Relaxed structures: I4/mcm KInTe2(110) on P-3m1 MgI2(0001)

1 cell of KInTe2(110) on 3 of MgI2(0001), with [1-11] along [1-100]; the film is strained by +2.2% and −1.9% in the plane and −0.1% along its normal. The learned potential PET-MAD placed the film on the substrate, for up to three pairs of terminations. DFT then relaxed up to 6 Å on each side of the interface, with the rest of the substrate held and the rest of the film rigid, and the same atoms of each slab alone.

The interface (18 I, 8 In, 8 K, 9 Mg and 16 Te atoms), relaxed in r2SCAN+rVV10:
59
Lattice="0 7.1972 0 -6.233 -3.5986 0 0 0 57.6" pbc="T T F"
I -2.08 1.196 6.961
I -4.158 4.794 6.961
I -0.003 4.794 6.961
Mg -4.16 -0.006 8.615
Mg -2.083 3.593 8.615
Mg -0.005 7.192 8.615
I -4.16 2.395 10.276
I -0.005 2.395 10.276
I -2.083 5.993 10.276
I -4.155 -2.399 13.796
I -2.078 1.2 13.796
I 0 4.798 13.796
Mg -4.155 0 15.462
Mg 0 0 15.462
Mg -2.078 3.599 15.462
I -2.078 -1.2 17.127
I -4.155 2.399 17.127
I 0 2.399 17.127
I -4.17 -2.38 20.619
I -2.08 1.219 20.636
I -0.011 4.835 20.609
Mg -6.221 -3.591 22.306
Mg -4.177 0.046 22.277
Mg -2.095 3.626 22.281
I -6.227 -1.159 23.931
I -2.096 -1.175 23.946
I -4.16 2.424 23.99
K -0.852 4.355 27.023
Te -0.886 0.746 27.512
In -5.553 -1.967 29.706
In -2.434 -0.141 29.713
Te -5.068 0.819 29.721
Te -2.918 4.271 29.706
Te -0.876 0.751 31.874
K -3.993 2.553 32.739
K -0.877 4.353 32.741
Te -3.997 -1.046 33.619
In -5.56 -1.946 35.787
In -2.432 -0.148 35.788
Te -6.014 2.456 35.788
Te -1.977 2.643 35.787
Te -3.996 -1.05 37.957
K -3.994 2.554 38.834
K -0.877 4.353 38.832
Te -0.88 0.753 39.712
In -5.548 -1.948 41.881
In -2.444 -0.146 41.88
Te -5.093 0.844 41.88
Te -2.897 4.256 41.881
Te -0.879 0.749 44.05
K -3.993 2.553 44.925
K -0.877 4.353 44.928
Te -3.996 -1.049 45.813
Te -6.031 2.476 47.947
Te -1.952 2.613 47.947
In -5.547 -1.929 47.987
In -2.436 -0.176 47.982
Te -3.982 -1.063 50.193
K -3.993 2.535 50.64

The strained slab of I4/mcm KInTe2(110) alone (8 In, 8 K and 16 Te atoms), relaxed in r2SCAN+rVV10:
32
Lattice="0 7.1972 0 -6.233 -3.5986 0 0 0 38.4" pbc="T T F"
K -0.876 4.35 7.394
Te -0.873 0.753 7.841
In -2.434 -0.116 10.048
In -5.556 -1.962 10.052
Te -5.07 0.827 10.087
Te -2.916 4.289 10.086
Te -0.882 0.764 12.221
K -3.997 2.568 13.105
K -0.88 4.368 13.107
Te -4 -1.031 13.985
In -5.563 -1.931 16.153
In -2.435 -0.133 16.154
Te -6.017 2.471 16.154
Te -1.98 2.658 16.153
Te -3.999 -1.035 18.323
K -3.997 2.569 19.201
K -0.88 4.368 19.198
Te -0.883 0.768 20.078
In -5.551 -1.933 22.247
In -2.447 -0.131 22.246
Te -5.097 0.859 22.246
Te -2.901 4.271 22.247
Te -0.882 0.764 24.416
K -3.997 2.568 25.292
K -0.88 4.368 25.294
Te -3.999 -1.034 26.179
In -2.439 -0.161 28.348
Te -6.035 2.491 28.313
Te -1.955 2.628 28.313
In -5.551 -1.914 28.353
Te -3.985 -1.048 30.56
K -3.996 2.55 31.006
